Relaxed surfaces of Cu2ZnGeTe4 (I-4)

Miller indices refer to the conventional cell with roughly a = 6.0 Å, c = 11.9 Å. A slab's termination, or an adsorbate's site, needn't be the most stable one. Unless it was free, the lattice is the bulk crystal's, which may come from another functional.

A (213) slab (10 Cu, 5 Ge, 20 Te and 5 Zn atoms), relaxed in r2SCAN+rVV10 with the first 15 atoms held:
40
Lattice="7.3128 0 0 2.4545 13.1707 0 0 0 25.071" pbc="T T F"
Ge 4.858 7.271 10.721
Te 7.288 11.623 11.055
Zn 8.515 9.316 11.276
Te 1.147 0.41 11.573
Cu 4.858 11.36 11.832
Te 4.884 2.462 12.071
Cu 6.06 0.233 12.387
Te 1.205 4.603 12.627
Ge 2.404 2.278 12.942
Te 4.834 6.629 13.276
Zn 6.06 4.322 13.498
Te 8.46 8.587 13.795
Cu 2.404 6.366 14.053
Te 4.884 10.639 14.293
Cu 6.06 8.41 14.609
Te 6.201 10.921 6.853
Te 2.529 12.662 7.6
Te 3.733 1.629 8.177
Cu 4.105 10.841 8.26
Ge 7.397 12.51 8.539
Cu 5.977 9.241 8.647
Te 7.294 3.577 8.798
Zn 1.255 1.354 9.074
Te 3.679 5.567 9.162
Cu 4.918 3.357 9.649
Te 7.325 7.47 9.82
Cu 1.373 5.186 10.142
Te 3.674 9.624 10.396
Te 8.559 12.794 14.873
Ge 2.401 10.442 15.233
Zn 6.045 12.655 15.255
Te 2.421 1.723 15.59
Cu 7.265 1.61 15.778
Te 6.095 3.769 16.069
Cu 3.648 3.765 16.309
Te 2.288 5.788 16.57
Te 6.211 7.93 17.144
Zn 3.68 7.833 17.284
Te 2.439 10.041 17.722
Ge 7.195 5.549 17.838

A (123) slab (10 Cu, 5 Ge, 20 Te and 5 Zn atoms), relaxed in r2SCAN+rVV10 with the first 15 atoms held:
40
Lattice="7.3128 0 0 -2.4545 13.1707 0 0 0 25.1502" pbc="T T F"
Te -0.076 6.181 10.752
Cu 2.404 1.811 11.018
Te 3.602 4.053 11.355
Cu 3.606 12.937 11.573
Te -0.026 1.977 11.821
Ge -0.051 10.893 12.129
Te 3.661 0.026 12.364
Zn 3.606 8.849 12.684
Te 4.782 11.175 12.973
Cu -0.051 6.805 13.239
Te 1.148 9.047 13.577
Cu 3.606 4.76 13.795
Te 4.832 6.971 14.043
Ge -0.051 2.716 14.35
Te 1.206 5.02 14.586
Ge 4.86 0.969 7.166
Te 2.541 5.374 7.351
Cu 1.146 3.383 7.718
Te 5.96 3.337 7.798
Te 2.448 1.369 8.47
Zn -1.317 12.415 8.791
Te 3.477 12.445 9.049
Cu 2.377 10.244 9.317
Te -0.099 10.249 9.51
Ge 2.395 5.865 9.83
Cu -1.286 8.098 9.829
Te 3.586 8.228 10.115
Zn 6.044 3.821 10.348
Zn 3.448 0.35 14.986
Te 4.721 2.82 15.041
Cu 4.731 11.875 15.473
Te 1.059 0.96 15.917
Cu 1.114 9.861 16.023
Ge 4.795 7.997 16.494
Te 2.384 12.019 16.486
Cu 5.166 4.435 16.772
Zn 0.82 6.286 16.783
Te -1.261 10.221 16.908
Te 2.375 8.182 17.51
Te 5.934 6.263 18.148

A (211) slab (8 Cu, 4 Ge, 16 Te and 4 Zn atoms), relaxed in r2SCAN+rVV10 with the first 12 atoms held:
32
Lattice="7.3128 0 0 -0.0506 11.1924 0 0 0 24.4492" pbc="T T F"
Cu 6.06 5.591 10.398
Te 3.661 6.377 10.673
Cu 4.858 1.593 11.051
Te 2.428 2.331 11.408
Zn 3.606 8.787 11.705
Te 1.148 9.616 12.091
Ge 2.404 4.789 12.359
Te 7.237 5.631 12.648
Cu 1.202 0.791 13.012
Te 6.115 1.577 13.287
Cu 7.262 7.985 13.666
Te 4.832 8.724 14.022
Te 2.396 3.972 7.393
Ge 4.274 2.242 7.895
Te 1.035 11.111 7.897
Cu 3.507 0.073 8.343
Te 7.104 7.132 8.604
Cu 1.955 5.955 8.887
Zn 1.15 2.307 9.028
Te 6.069 3.251 9.494
Ge 0.062 9.466 9.692
Te 4.911 10.365 10.117
Zn 6.084 3.954 14.391
Te 3.553 4.918 14.742
Ge 4.888 0.021 14.922
Cu 3.018 7.4 15.079
Te 2.459 0.869 15.269
Cu 1.914 3.282 15.723
Te 0.825 7.791 16.145
Zn 0.838 10.274 16.256
Te 7.032 3.393 16.823
Te 6.243 0.62 17.177

A (114) slab (10 Cu, 5 Ge, 20 Te and 5 Zn atoms), relaxed in r2SCAN+rVV10 with the first 16 atoms held:
40
Lattice="8.4733 0 0 4.2366 10.3597 0 0 0 25.2565" pbc="T T F"
Zn 2.118 3.447 10.798
Cu 6.355 3.447 10.798
Te 6.398 5.987 10.814
Te 10.549 6.069 10.756
Ge 4.237 6.895 12.017
Cu 8.473 6.895 12.017
Te 4.287 9.529 12.005
Te 8.423 9.459 12.055
Te 6.312 2.604 13.193
Cu 6.355 10.342 13.235
Zn 10.592 10.342 13.235
Te 2.161 2.522 13.251
Te 8.524 6.064 14.443
Cu 4.237 3.429 14.454
Ge 8.473 3.429 14.454
Te 4.186 5.993 14.492
Te 4.245 6.229 6.888
Te 8.539 6.044 7.32
Ge 7.275 3.836 7.748
Cu 4.913 4.075 7.862
Te 10.67 9.444 8.185
Te 6.361 9.64 8.201
Zn 6.257 7.032 8.317
Cu 10.738 6.885 8.357
Cu 4.221 10.216 9.531
Ge 8.541 10.184 9.512
Te 4.271 2.49 9.672
Te 8.449 2.452 9.666
Te 6.495 9.456 15.631
Te 10.53 9.392 15.687
Zn 6.407 6.807 15.808
Cu 10.555 6.786 15.791
Cu 0.036 0.043 16.194
Te 8.439 2.442 16.898
Te 4.31 2.671 16.91
Ge 8.494 10.242 17.328
Zn 2.097 3.85 17.446
Cu 6.433 3.858 17.489
Te 9.932 6.183 18.229
Te 7.064 6.096 18.288

A (121) slab (8 Cu, 4 Ge, 16 Te and 4 Zn atoms), relaxed in r2SCAN+rVV10 with the first 12 atoms held:
32
Lattice="7.3128 0 0 0.0506 11.1924 0 0 0 24.4181" pbc="T T F"
Te 4.885 5.577 10.489
Cu 2.454 4.8 10.752
Te 3.71 9.66 11.1
Zn 1.253 8.798 11.406
Te 2.48 2.407 11.676
Ge 7.313 1.604 12.06
Te 1.198 6.355 12.359
Cu 6.111 5.602 12.713
Te 7.339 10.377 13.103
Cu 4.909 9.6 13.367
Te 6.114 3.268 13.714
Zn 3.656 2.406 14.02
Te 3.487 8.602 7.258
Te 2.71 0.218 7.635
Cu 1.677 7.169 8.175
Te 1.625 4.695 8.278
Cu 0.532 0.101 8.765
Te 7.323 8.827 9.057
Zn 6.727 4.177 9.293
Ge 4.861 8.033 9.459
Te 6.07 1.617 9.733
Cu 3.55 0.753 9.985
Te 4.842 7.157 14.231
Ge 2.354 6.354 14.716
Te 3.581 11.172 14.966
Cu 1.091 10.369 15.474
Cu 0.394 2.817 15.589
Te 2.573 4.01 15.85
Zn 6.266 8.19 16.063
Te 1.439 8.011 16.537
Ge 5.606 10.501 16.457
Te 0.077 0.905 17.168
